Relaxed structures from a DFT study of interstitial O in AlN (P63mc)

They can include metastable forms and reference structures, such as a clean host or a free molecule. Learned potentials proposed many of the starting structures, and made any amorphous part.

A periodic cell (Al150N150O, charge +1, net moment 1 μB), relaxed in DD-r2SCAN (23.6% exact exchange):
301
Lattice="15.468 0 0 -7.734 13.3956 0 0 0 14.8518" pbc="T T T"
Al -0.001 1.79 0
Al 3.091 1.789 -0.001
Al 12.374 1.789 -0.001
Al -1.547 4.467 0.001
Al 1.545 4.467 0.001
Al 4.635 4.464 0.003
Al 7.733 4.472 0.01
Al 10.831 4.464 0.003
Al -3.087 7.15 0.012
Al -0.001 7.146 0.005
Al 3.084 7.15 0.012
Al 6.184 7.15 0.011
Al 9.281 7.15 0.011
Al -4.633 9.834 0.015
Al -1.546 9.825 0.003
Al 1.543 9.825 0.003
Al 4.63 9.834 0.015
Al 7.733 9.842 0.024
Al -6.188 12.51 0.005
Al -3.092 12.506 0.001
Al -0.001 12.501 -0.001
Al 3.09 12.506 0.001
Al 6.185 12.51 0.005
N -0.001 1.788 1.891
N 3.092 1.787 1.889
N 6.185 1.779 1.878
N 9.28 1.779 1.878
N 12.374 1.787 1.889
N -1.548 4.466 1.892
N 1.545 4.466 1.892
N 4.635 4.463 1.887
N 7.733 4.465 1.903
N 10.83 4.463 1.887
N -3.092 7.146 1.898
N -0.001 7.144 1.894
N 3.089 7.146 1.898
N 6.189 7.143 1.906
N 9.276 7.143 1.906
N -4.637 9.826 1.9
N -1.547 9.822 1.893
N 1.545 9.822 1.893
N 4.635 9.826 1.9
N 7.733 9.831 1.906
N -6.188 12.505 1.894
N -3.094 12.501 1.89
N -0.001 12.499 1.887
N 3.092 12.501 1.89
N 6.186 12.505 1.894
Al 1.545 0.895 2.476
Al 4.636 0.89 2.469
Al 7.733 0.888 2.465
Al 10.829 0.89 2.469
Al 13.921 0.895 2.476
Al -0.001 3.573 2.475
Al 3.088 3.57 2.475
Al 6.174 3.56 2.456
Al 9.292 3.56 2.456
Al 12.377 3.57 2.475
Al 4.632 6.248 2.47
Al 10.833 6.248 2.47
Al -1.546 6.25 2.48
Al 1.543 6.25 2.48
Al 7.733 6.251 2.489
Al -3.091 8.931 2.482
Al -0.001 8.93 2.478
Al 3.089 8.931 2.482
Al 6.184 8.938 2.475
Al 9.281 8.938 2.475
Al -4.641 11.613 2.478
Al -1.548 11.608 2.474
Al 1.545 11.608 2.474
Al 4.639 11.613 2.478
Al 7.733 11.618 2.483
N 6.164 3.547 4.336
N 9.301 3.547 4.336
N 1.544 0.893 4.366
N 4.632 0.884 4.358
N 7.733 0.884 4.355
N 10.833 0.884 4.358
N 13.921 0.893 4.366
N -0.001 3.572 4.366
N 3.089 3.57 4.366
N 12.376 3.57 4.366
N -1.547 6.249 4.371
N 1.545 6.249 4.371
N 4.632 6.245 4.361
N 7.733 6.237 4.41
N 10.833 6.245 4.361
N -3.095 8.927 4.372
N -0.001 8.928 4.368
N 3.092 8.927 4.372
N 6.185 8.936 4.366
N 9.28 8.936 4.366
N -4.644 11.609 4.367
N -1.549 11.604 4.364
N 1.546 11.604 4.364
N 4.641 11.609 4.367
N 7.733 11.611 4.373
Al -0.001 1.786 4.949
Al 3.091 1.783 4.947
Al 6.18 1.764 4.935
Al 9.285 1.764 4.935
Al 12.374 1.783 4.947
Al 7.733 4.394 4.867
Al 4.636 4.458 4.941
Al 10.83 4.458 4.941
Al 6.159 7.158 4.921
Al 9.306 7.158 4.921
Al -3.096 12.496 4.946
Al -0.001 12.493 4.945
Al 3.093 12.496 4.946
Al -1.546 4.463 4.95
Al 1.544 4.463 4.95
Al -3.091 7.142 4.953
Al -0.001 7.143 4.951
Al 3.088 7.142 4.953
Al -4.638 9.827 4.95
Al -1.547 9.82 4.951
Al 1.544 9.82 4.951
Al 4.635 9.827 4.95
Al 7.733 9.828 4.952
Al -6.188 12.505 4.952
Al 6.186 12.505 4.952
N 7.733 4.355 6.73
N -0.001 1.788 6.84
N 3.093 1.785 6.839
N 6.18 1.754 6.826
N 9.286 1.754 6.826
N 12.372 1.785 6.839
N -1.55 4.464 6.842
N 1.547 4.464 6.842
N 4.646 4.463 6.84
N 10.819 4.463 6.84
N -3.103 7.139 6.849
N -0.001 7.141 6.843
N 3.1 7.139 6.849
N 6.188 7.144 6.827
N 9.277 7.144 6.827
N -4.642 9.821 6.841
N -1.549 9.816 6.843
N 1.546 9.816 6.843
N 4.64 9.821 6.841
N 7.733 9.824 6.849
N -6.189 12.504 6.843
N -3.096 12.492 6.835
N -0.001 12.488 6.837
N 3.093 12.492 6.835
N 6.186 12.504 6.843
Al 7.733 6.164 7.067
Al 1.544 0.896 7.424
Al 4.631 0.877 7.417
Al 7.733 0.873 7.413
Al 10.834 0.877 7.417
Al 13.921 0.896 7.424
Al 6.176 3.531 7.39
Al 9.289 3.531 7.39
Al -0.001 3.572 7.424
Al 3.092 3.57 7.423
Al 12.373 3.57 7.423
Al -1.548 6.248 7.422
Al 1.545 6.248 7.422
Al 4.646 6.248 7.426
Al 10.819 6.247 7.426
Al -3.096 8.929 7.425
Al -0.001 8.927 7.425
Al 3.093 8.929 7.425
Al 6.186 8.938 7.425
Al 9.279 8.938 7.425
Al -4.643 11.611 7.421
Al -1.55 11.602 7.422
Al 1.547 11.602 7.422
Al 4.64 11.611 7.421
Al 7.733 11.617 7.427
O 7.733 5.691 8.842
N 1.544 0.905 9.315
N 4.625 0.878 9.309
N 7.733 0.878 9.312
N 10.841 0.878 9.309
N 13.921 0.905 9.315
N 6.153 3.502 9.296
N 9.312 3.502 9.296
N -0.001 3.576 9.315
N 3.096 3.579 9.316
N 12.369 3.579 9.316
N -1.545 6.249 9.314
N 1.542 6.249 9.314
N 4.649 6.263 9.329
N 10.817 6.263 9.329
N -3.096 8.933 9.323
N -0.001 8.927 9.317
N 3.093 8.933 9.323
N 6.153 9.011 9.321
N 9.312 9.011 9.321
N -4.637 11.636 9.313
N -1.55 11.605 9.315
N 1.547 11.605 9.315
N 4.634 11.636 9.313
N 7.733 11.632 9.32
N 7.733 6.773 9.648
Al 6.164 1.732 9.897
Al 9.301 1.732 9.897
Al -0.001 1.793 9.9
Al 3.09 1.789 9.897
Al 12.375 1.789 9.897
Al 7.733 4.197 9.898
Al -1.547 4.465 9.901
Al 1.544 4.465 9.901
Al 4.642 4.46 9.903
Al 10.823 4.46 9.903
Al -3.068 7.146 9.904
Al -0.001 7.144 9.901
Al 3.066 7.146 9.904
Al -1.543 9.823 9.903
Al 1.54 9.823 9.903
Al -4.61 9.88 9.909
Al 4.607 9.88 9.909
Al 7.733 9.862 9.914
Al -6.186 12.52 9.901
Al -3.092 12.503 9.902
Al -0.001 12.488 9.899
Al 3.089 12.503 9.902
Al 6.184 12.52 9.901
Al 5.989 7.322 10.026
Al 9.476 7.322 10.026
N 7.733 4.492 11.736
N -0.001 1.792 11.791
N 3.095 1.791 11.788
N 6.189 1.792 11.788
N 9.277 1.792 11.788
N 12.37 1.791 11.788
N -1.549 4.469 11.791
N 1.546 4.469 11.791
N 4.642 4.475 11.793
N 10.823 4.475 11.793
N -3.091 7.148 11.795
N -0.001 7.147 11.791
N 3.089 7.148 11.795
N -4.636 9.839 11.801
N -1.547 9.825 11.793
N 1.544 9.825 11.793
N 4.633 9.839 11.801
N 7.733 9.833 11.807
N -6.186 12.511 11.793
N -3.09 12.509 11.792
N -0.001 12.503 11.789
N 3.088 12.509 11.792
N 6.183 12.511 11.793
N 6.15 7.182 11.865
N 9.315 7.182 11.865
Al 1.546 0.901 12.377
Al 4.638 0.897 12.378
Al 7.733 0.89 12.374
Al 10.828 0.897 12.378
Al 13.92 0.901 12.377
Al -0.001 3.576 12.377
Al 3.089 3.574 12.375
Al 6.179 3.577 12.377
Al 9.286 3.577 12.377
Al 12.376 3.574 12.375
Al -1.543 6.253 12.381
Al 1.54 6.253 12.381
Al 4.615 6.251 12.415
Al 7.733 6.28 12.379
Al 10.851 6.251 12.415
Al -3.09 8.937 12.384
Al -0.001 8.932 12.38
Al 3.088 8.937 12.384
Al 6.178 8.975 12.427
Al 9.287 8.975 12.427
Al -4.638 11.626 12.385
Al -1.547 11.611 12.378
Al 1.544 11.611 12.378
Al 4.635 11.626 12.385
Al 7.733 11.628 12.383
N 1.546 0.898 14.267
N 4.639 0.897 14.265
N 7.733 0.893 14.261
N 10.826 0.897 14.265
N 13.92 0.898 14.267
N -0.001 3.576 14.267
N 3.093 3.575 14.264
N 6.192 3.58 14.262
N 9.273 3.58 14.262
N 12.373 3.575 14.264
N -1.548 6.254 14.27
N 1.545 6.254 14.27
N 4.633 6.253 14.291
N 7.733 6.254 14.266
N 10.832 6.253 14.291
N -3.095 8.933 14.273
N -0.001 8.931 14.269
N 3.092 8.933 14.273
N 6.186 8.945 14.301
N 9.279 8.945 14.301
N -4.641 11.616 14.273
N -1.548 11.61 14.267
N 1.546 11.61 14.267
N 4.638 11.616 14.273
N 7.733 11.618 14.272
Al 6.187 1.784 14.844
Al 9.278 1.784 14.844

A periodic cell (Al150N150O), relaxed in DD-r2SCAN (23.6% exact exchange):
301
Lattice="15.468 0 0 -7.734 13.3956 0 0 0 14.8518" pbc="T T T"
Al -0.002 1.777 0.006
Al 3.095 1.775 0.009
Al 6.19 1.783 0.002
Al 9.281 1.785 0
Al 12.372 1.785 0
Al -1.557 4.459 0
Al 4.653 4.457 0.015
Al 7.737 4.464 0.002
Al 10.825 4.464 -0.001
Al 6.197 7.147 0.009
Al 9.28 7.145 0.001
Al -4.645 9.826 0
Al 1.546 9.835 0
Al 4.646 9.829 0.006
Al 7.734 9.825 0.001
Al -6.189 12.502 0.001
Al -3.095 12.502 0.001
Al -0.001 12.504 -0.001
Al 3.093 12.504 0
Al 6.186 12.503 0.002
N -0.002 1.777 1.892
N 3.092 1.776 1.894
N 6.188 1.784 1.893
N 9.28 1.786 1.892
N 12.373 1.784 1.892
N -1.557 4.456 1.88
N 1.546 4.465 1.895
N 4.649 4.46 1.896
N 7.735 4.465 1.893
N 10.825 4.465 1.89
N -0.004 7.146 1.894
N 3.093 7.144 1.895
N 6.195 7.149 1.894
N 9.278 7.146 1.891
N -3.11 7.152 1.878
N -4.646 9.826 1.89
N -1.562 9.833 1.878
N 1.549 9.836 1.881
N 4.647 9.829 1.892
N 7.733 9.825 1.892
N -6.19 12.502 1.892
N -3.097 12.504 1.891
N -0.002 12.504 1.89
N 3.094 12.504 1.892
N 6.186 12.503 1.893
Al -1.57 6.245 2.436
Al -0.006 8.953 2.436
Al 1.545 0.89 2.479
Al 4.642 0.891 2.478
Al 7.734 0.893 2.477
Al 10.827 0.893 2.477
Al 13.918 0.891 2.478
Al -0.01 3.566 2.456
Al 3.1 3.565 2.459
Al 6.193 3.568 2.481
Al 9.281 3.571 2.477
Al 12.369 3.569 2.476
Al 4.65 6.248 2.459
Al 1.546 6.251 2.468
Al 7.736 6.251 2.478
Al 10.822 6.252 2.474
Al -3.1 8.933 2.471
Al 3.093 8.941 2.456
Al 6.189 8.933 2.479
Al 9.278 8.932 2.476
Al -4.643 11.61 2.476
Al -1.551 11.613 2.474
Al 1.546 11.615 2.476
Al 4.64 11.612 2.478
Al 7.732 11.61 2.477
N -0.015 3.564 4.343
N 3.106 3.561 4.344
N -1.587 6.238 4.309
N 4.656 6.245 4.344
N 3.093 8.946 4.343
N -0.009 8.971 4.309
N 1.544 0.894 4.37
N 4.642 0.892 4.368
N 7.734 0.893 4.368
N 10.827 0.893 4.368
N 13.918 0.892 4.37
N 6.191 3.569 4.37
N 9.28 3.571 4.368
N 12.37 3.57 4.367
N 7.735 6.25 4.368
N 1.541 6.254 4.39
N 10.818 6.251 4.364
N -3.098 8.932 4.362
N 6.184 8.932 4.37
N 9.277 8.932 4.367
N -4.644 11.611 4.367
N -1.552 11.618 4.364
N 1.546 11.614 4.367
N 4.639 11.612 4.37
N 7.731 11.61 4.369
Al -0.069 7.184 4.821
Al 3.096 1.782 4.949
Al 1.547 4.422 4.888
Al -1.552 4.47 4.939
Al 4.643 4.463 4.944
Al -3.105 7.144 4.945
Al 6.192 7.144 4.949
Al 3.131 7.165 4.888
Al -1.553 9.833 4.945
Al 1.539 9.824 4.938
Al -0.006 1.785 4.952
Al 6.188 1.784 4.953
Al 9.28 1.786 4.952
Al 12.372 1.787 4.953
Al 7.736 4.464 4.953
Al 10.825 4.466 4.951
Al 9.278 7.146 4.952
Al -4.644 9.825 4.951
Al 4.638 9.828 4.952
Al 7.732 9.825 4.953
Al -6.19 12.503 4.953
Al -3.097 12.504 4.952
Al -0.002 12.503 4.951
Al 3.091 12.504 4.953
Al 6.185 12.503 4.954
N -0.108 7.206 6.651
N -0.001 1.796 6.845
N 3.093 1.788 6.84
N 6.188 1.786 6.844
N 9.281 1.785 6.842
N 12.374 1.789 6.844
N 1.553 4.443 6.772
N -1.539 4.476 6.836
N 4.639 4.466 6.839
N 7.734 4.464 6.844
N 10.828 4.466 6.843
N -3.109 7.147 6.837
N 3.116 7.149 6.772
N 6.185 7.143 6.84
N 9.275 7.146 6.841
N -4.647 9.827 6.841
N -1.557 9.835 6.837
N 1.54 9.81 6.836
N 4.631 9.819 6.845
N 7.729 9.825 6.844
N -6.191 12.506 6.844
N -3.098 12.506 6.841
N -0.001 12.501 6.843
N 3.09 12.5 6.844
N 6.184 12.504 6.844
Al 1.489 6.284 6.968
Al 1.546 0.897 7.426
Al 4.64 0.894 7.425
Al 7.735 0.891 7.426
Al 10.827 0.893 7.426
Al 13.921 0.897 7.425
Al 0.01 3.59 7.425
Al 3.09 3.577 7.421
Al 6.187 3.572 7.427
Al 9.283 3.571 7.426
Al 12.381 3.579 7.425
Al -1.544 6.271 7.414
Al 4.634 6.251 7.421
Al 7.733 6.25 7.425
Al 10.823 6.253 7.426
Al -3.098 8.933 7.423
Al -0.016 8.917 7.414
Al 3.083 8.912 7.425
Al 6.183 8.929 7.426
Al 9.277 8.931 7.426
Al -4.643 11.612 7.426
Al -1.551 11.612 7.426
Al 1.544 11.6 7.425
Al 4.636 11.607 7.425
Al 7.731 11.611 7.427
O 1.028 6.55 8.613
N 1.547 0.893 9.32
N 4.648 0.886 9.316
N 7.738 0.89 9.317
N 10.829 0.892 9.317
N 13.921 0.894 9.317
N 3.107 3.546 9.317
N 0.018 3.581 9.325
N 6.189 3.57 9.32
N 9.285 3.569 9.317
N 12.383 3.574 9.318
N 7.743 6.248 9.316
N -1.571 6.26 9.325
N 4.67 6.252 9.317
N 10.821 6.251 9.317
N -3.101 8.934 9.317
N -0.02 8.946 9.325
N 3.094 8.91 9.324
N 6.186 8.929 9.32
N 9.277 8.931 9.317
N -4.644 11.612 9.317
N -1.55 11.615 9.317
N 1.549 11.6 9.318
N 4.639 11.609 9.316
N 7.731 11.61 9.318
N 1.69 6.168 9.833
Al -0.004 1.782 9.902
Al 3.107 1.766 9.904
Al 6.191 1.783 9.901
Al 9.283 1.784 9.901
Al 12.375 1.788 9.9
Al -1.541 4.478 9.907
Al 4.644 4.463 9.908
Al 7.739 4.463 9.901
Al 10.831 4.466 9.899
Al -3.107 7.147 9.905
Al 6.211 7.143 9.904
Al 9.282 7.145 9.901
Al -0.038 7.165 9.945
Al -4.646 9.826 9.9
Al -1.557 9.833 9.905
Al 1.538 9.812 9.907
Al 4.641 9.828 9.902
Al 7.733 9.825 9.902
Al -6.19 12.502 9.902
Al -3.094 12.5 9.901
Al 0.001 12.498 9.899
Al 3.092 12.501 9.9
Al 6.185 12.503 9.9
Al 1.577 4.344 10.015
Al 3.213 7.178 10.015
N -0.003 1.782 11.795
N 3.1 1.778 11.798
N 6.19 1.783 11.792
N 9.282 1.785 11.792
N 12.374 1.785 11.791
N -1.542 4.466 11.802
N 4.643 4.463 11.804
N 7.737 4.464 11.792
N 10.828 4.465 11.79
N -3.106 7.147 11.798
N 6.197 7.142 11.798
N 9.279 7.146 11.792
N -0.04 7.167 11.843
N -4.646 9.826 11.791
N -1.556 9.832 11.798
N 1.548 9.818 11.802
N 4.642 9.827 11.795
N 7.732 9.825 11.793
N -6.19 12.503 11.793
N -3.096 12.502 11.792
N 0 12.502 11.79
N 3.094 12.502 11.791
N 6.186 12.503 11.791
N 1.559 4.413 11.883
N 3.144 7.159 11.883
Al 1.54 6.255 12.346
Al 1.547 0.892 12.378
Al 4.645 0.887 12.379
Al 7.737 0.891 12.376
Al 10.828 0.892 12.376
Al 13.918 0.89 12.377
Al -0.01 3.558 12.41
Al 3.115 3.552 12.42
Al 6.195 3.567 12.378
Al 9.283 3.57 12.376
Al 12.373 3.571 12.374
Al 4.668 6.242 12.42
Al 7.741 6.249 12.38
Al -1.564 6.254 12.395
Al 10.821 6.25 12.376
Al -3.1 8.934 12.375
Al -0.012 8.943 12.395
Al 3.101 8.945 12.41
Al 6.188 8.93 12.378
Al 9.278 8.931 12.376
Al -4.643 11.61 12.376
Al -1.549 11.615 12.376
Al 1.546 11.611 12.374
Al 4.641 11.613 12.377
Al 7.732 11.61 12.377
N 1.546 0.892 14.269
N 4.643 0.891 14.27
N 7.735 0.893 14.267
N 10.827 0.893 14.267
N 13.919 0.891 14.268
N -0.008 3.564 14.292
N 3.107 3.563 14.3
N 6.194 3.568 14.269
N 9.281 3.57 14.267
N 12.368 3.568 14.264
N -1.558 6.248 14.284
N 4.654 6.244 14.3
N 7.736 6.249 14.27
N 10.821 6.249 14.266
N 1.545 6.252 14.263
N -3.101 8.934 14.263
N -0.004 8.941 14.284
N 3.096 8.941 14.292
N 6.188 8.931 14.269
N 9.278 8.931 14.268
N -4.643 11.611 14.268
N -1.549 11.616 14.265
N 1.547 11.616 14.264
N 4.641 11.612 14.268
N 7.732 11.61 14.268
Al 1.547 4.467 14.845
Al -3.106 7.149 14.846
Al -0.001 7.144 14.843
Al 3.092 7.142 14.845
Al -1.557 9.831 14.846

A periodic cell (Al150N150O, charge -2), relaxed in DD-r2SCAN (23.6% exact exchange):
301
Lattice="15.468 0 0 -7.734 13.3956 0 0 0 14.8518" pbc="T T T"
Al 3.065 1.77 0.025
Al 6.177 1.783 0.006
Al 9.288 1.783 0.006
Al 12.4 1.77 0.025
Al 4.632 4.46 0.007
Al 7.733 4.465 0.008
Al 10.833 4.46 0.006
Al -3.094 7.145 0.003
Al -0.001 7.143 0
Al 3.091 7.145 0.003
Al 6.187 7.154 0.007
Al 9.278 7.154 0.006
Al -1.549 9.824 0
Al 1.547 9.824 0
Al 7.732 9.855 0.025
Al -0.001 12.502 0.003
N -0.001 1.921 1.774
N -6.072 12.435 1.774
N 6.069 12.435 1.774
N 3.061 1.769 1.907
N 6.181 1.785 1.894
N 9.284 1.785 1.894
N 12.404 1.769 1.907
N -1.559 4.491 1.886
N 1.556 4.491 1.886
N 4.636 4.462 1.894
N 7.733 4.465 1.897
N 10.829 4.462 1.894
N -3.094 7.145 1.892
N -0.001 7.149 1.892
N 3.091 7.145 1.892
N 6.187 7.149 1.894
N 9.278 7.149 1.894
N -4.625 9.801 1.886
N -1.545 9.822 1.892
N 1.542 9.822 1.892
N 4.622 9.801 1.886
N 7.732 9.859 1.907
N -3.067 12.499 1.886
N -0.001 12.502 1.892
N 3.064 12.499 1.886
Al 1.42 0.821 2.534
Al 14.045 0.821 2.534
Al 4.612 0.892 2.479
Al 7.733 0.894 2.473
Al 10.853 0.892 2.479
Al 3.077 3.549 2.479
Al 12.388 3.549 2.479
Al -0.001 3.596 2.454
Al 6.181 3.57 2.477
Al 9.284 3.57 2.477
Al -1.551 6.255 2.478
Al 1.548 6.255 2.478
Al 4.64 6.251 2.473
Al 7.733 6.257 2.477
Al 10.825 6.251 2.473
Al -3.094 8.926 2.478
Al -0.001 8.931 2.476
Al 3.091 8.926 2.478
Al 6.198 8.955 2.479
Al 9.267 8.955 2.479
Al -4.621 11.598 2.454
Al -1.544 11.611 2.478
Al 1.541 11.611 2.478
Al 4.618 11.598 2.454
Al 7.732 11.754 2.534
O -0.001 0 3.216
N 4.673 0.899 4.373
N 7.733 0.892 4.365
N 10.792 0.899 4.374
N -0.001 3.57 4.356
N 3.115 3.599 4.373
N 6.191 3.575 4.372
N 9.274 3.575 4.372
N 12.35 3.599 4.374
N 7.733 6.246 4.372
N -1.548 6.253 4.37
N 1.545 6.253 4.37
N 4.638 6.252 4.365
N 10.828 6.252 4.365
N -3.094 8.93 4.37
N -0.001 8.931 4.368
N 3.091 8.93 4.37
N 6.174 8.898 4.373
N 9.291 8.898 4.373
N -4.644 11.611 4.356
N -1.547 11.609 4.37
N 1.545 11.609 4.37
N 4.641 11.611 4.356
N 1.675 0.968 4.51
N 13.79 0.968 4.51
N 7.732 11.46 4.51
Al -0.001 1.739 4.92
Al -1.548 4.452 4.943
Al 1.545 4.452 4.943
Al -3.096 7.144 4.949
Al -0.001 7.142 4.948
Al 3.093 7.144 4.949
Al -4.653 9.831 4.943
Al -1.55 9.825 4.948
Al 1.548 9.825 4.948
Al 4.651 9.831 4.943
Al -6.23 12.526 4.92
Al -3.107 12.509 4.943
Al -0.001 12.503 4.949
Al 3.104 12.509 4.943
Al 6.227 12.526 4.92
Al 3.163 1.827 4.997
Al 6.199 1.787 4.952
Al 9.266 1.787 4.952
Al 12.302 1.827 4.997
Al 4.646 4.477 4.952
Al 7.733 4.465 4.954
Al 10.819 4.477 4.952
Al 6.18 7.133 4.952
Al 9.286 7.133 4.952
Al 7.732 9.742 4.997
N -0.002 1.794 6.846
N 6.197 1.79 6.847
N 9.268 1.79 6.847
N -1.552 4.468 6.841
N 1.549 4.468 6.841
N 4.648 4.473 6.847
N 7.733 4.465 6.848
N 10.817 4.473 6.847
N -3.096 7.144 6.843
N -0.001 7.146 6.841
N 3.094 7.144 6.843
N 6.183 7.133 6.847
N 9.282 7.133 6.847
N -4.642 9.819 6.841
N -1.547 9.823 6.841
N 1.544 9.823 6.841
N 4.639 9.819 6.841
N -6.182 12.499 6.846
N -3.091 12.505 6.841
N -0.001 12.504 6.843
N 3.088 12.505 6.841
N 6.179 12.499 6.846
N 3.137 1.812 6.889
N 12.328 1.812 6.889
N 7.732 9.772 6.889
Al 1.557 0.9 7.38
Al 4.655 0.893 7.436
Al 7.733 0.894 7.431
Al 10.811 0.893 7.436
Al 13.908 0.9 7.38
Al -0.001 3.567 7.412
Al 3.1 3.586 7.436
Al 6.187 3.573 7.431
Al 9.278 3.573 7.431
Al 12.365 3.586 7.436
Al -1.548 6.25 7.42
Al 1.545 6.25 7.42
Al 4.639 6.251 7.431
Al 7.733 6.25 7.431
Al 10.826 6.251 7.431
Al -3.096 8.931 7.42
Al -0.001 8.931 7.423
Al 3.093 8.931 7.42
Al 6.178 8.917 7.436
Al 9.287 8.917 7.436
Al -4.647 11.612 7.412
Al -1.549 11.61 7.42
Al 1.547 11.61 7.42
Al 4.644 11.613 7.412
Al 7.732 11.596 7.381
N 1.552 0.897 9.292
N 4.652 0.891 9.323
N 7.733 0.893 9.323
N 10.814 0.891 9.323
N 13.913 0.897 9.292
N -0.001 3.582 9.308
N 3.096 3.584 9.323
N 6.187 3.573 9.324
N 9.279 3.573 9.324
N 12.369 3.584 9.323
N -1.548 6.256 9.312
N 1.545 6.256 9.312
N 4.639 6.252 9.323
N 7.733 6.25 9.324
N 10.826 6.251 9.323
N -3.091 8.928 9.312
N -0.001 8.931 9.314
N 3.088 8.928 9.312
N 6.178 8.921 9.323
N 9.288 8.921 9.323
N -4.633 11.605 9.308
N -1.544 11.607 9.312
N 1.541 11.607 9.312
N 4.631 11.605 9.308
N 7.733 11.602 9.292
Al -0.001 1.784 9.865
Al 3.093 1.786 9.881
Al 6.187 1.786 9.91
Al 9.278 1.786 9.91
Al 12.372 1.787 9.881
Al -1.549 4.468 9.894
Al 1.546 4.468 9.894
Al 4.64 4.467 9.91
Al 7.733 4.465 9.909
Al 10.826 4.467 9.91
Al -3.094 7.145 9.901
Al -0.001 7.145 9.897
Al 3.091 7.145 9.901
Al 6.185 7.143 9.91
Al 9.28 7.143 9.91
Al -4.639 9.822 9.894
Al -1.548 9.824 9.897
Al 1.545 9.824 9.897
Al 4.637 9.822 9.894
Al 7.733 9.823 9.881
Al -6.191 12.504 9.865
Al -3.092 12.502 9.894
Al -0.001 12.502 9.901
Al 3.089 12.502 9.894
Al 6.188 12.504 9.865
N -0.001 1.791 11.756
N 3.097 1.789 11.771
N 6.187 1.787 11.799
N 9.278 1.788 11.799
N 12.368 1.789 11.771
N -1.554 4.471 11.778
N 1.552 4.471 11.779
N 4.641 4.466 11.799
N 7.733 4.465 11.799
N 10.824 4.466 11.799
N -3.095 7.144 11.791
N -0.001 7.145 11.788
N 3.093 7.144 11.791
N 6.186 7.143 11.799
N 9.279 7.143 11.799
N -4.64 9.815 11.779
N -1.548 9.823 11.788
N 1.545 9.823 11.788
N 4.637 9.815 11.779
N 7.733 9.818 11.771
N -6.184 12.5 11.756
N -3.087 12.505 11.779
N -0.001 12.503 11.791
N 3.084 12.505 11.779
N 6.181 12.5 11.756
Al 1.545 0.893 12.346
Al 13.921 0.893 12.346
Al -0.001 3.577 12.347
Al -4.638 11.607 12.347
Al 4.635 11.607 12.347
Al 7.733 11.611 12.346
Al 4.632 0.894 12.377
Al 7.733 0.893 12.384
Al 10.833 0.894 12.377
Al 3.089 3.566 12.377
Al 6.185 3.572 12.386
Al 9.28 3.572 12.386
Al 12.376 3.566 12.377
Al -1.549 6.25 12.376
Al 1.546 6.25 12.376
Al 4.638 6.252 12.384
Al 7.733 6.252 12.386
Al 10.827 6.252 12.384
Al -3.096 8.931 12.376
Al -0.001 8.931 12.376
Al 3.093 8.931 12.376
Al 6.19 8.937 12.377
Al 9.275 8.936 12.377
Al -1.549 11.611 12.376
Al 1.546 11.611 12.376
N 1.545 0.893 14.218
N 13.921 0.893 14.218
N -0.001 3.603 14.215
N -4.616 11.595 14.215
N 4.613 11.595 14.215
N 7.733 11.611 14.218
N 4.632 0.894 14.266
N 7.733 0.894 14.273
N 10.833 0.894 14.266
N 3.089 3.566 14.266
N 6.186 3.572 14.273
N 9.279 3.572 14.273
N 12.376 3.566 14.266
N -1.55 6.256 14.263
N 1.547 6.256 14.263
N 4.639 6.251 14.273
N 7.732 6.252 14.273
N 10.826 6.251 14.273
N -3.092 8.927 14.263
N -0.001 8.931 14.265
N 3.089 8.927 14.263
N 6.19 8.936 14.266
N 9.275 8.936 14.266
N -1.544 11.609 14.263
N 1.541 11.609 14.263
Al -0.001 1.806 14.809
Al -1.544 4.463 14.848
Al 1.541 4.463 14.849
Al -4.642 9.829 14.848
Al 4.639 9.829 14.849
Al -6.171 12.493 14.809
Al -3.1 12.5 14.848
Al 3.097 12.5 14.848
Al 6.169 12.493 14.809
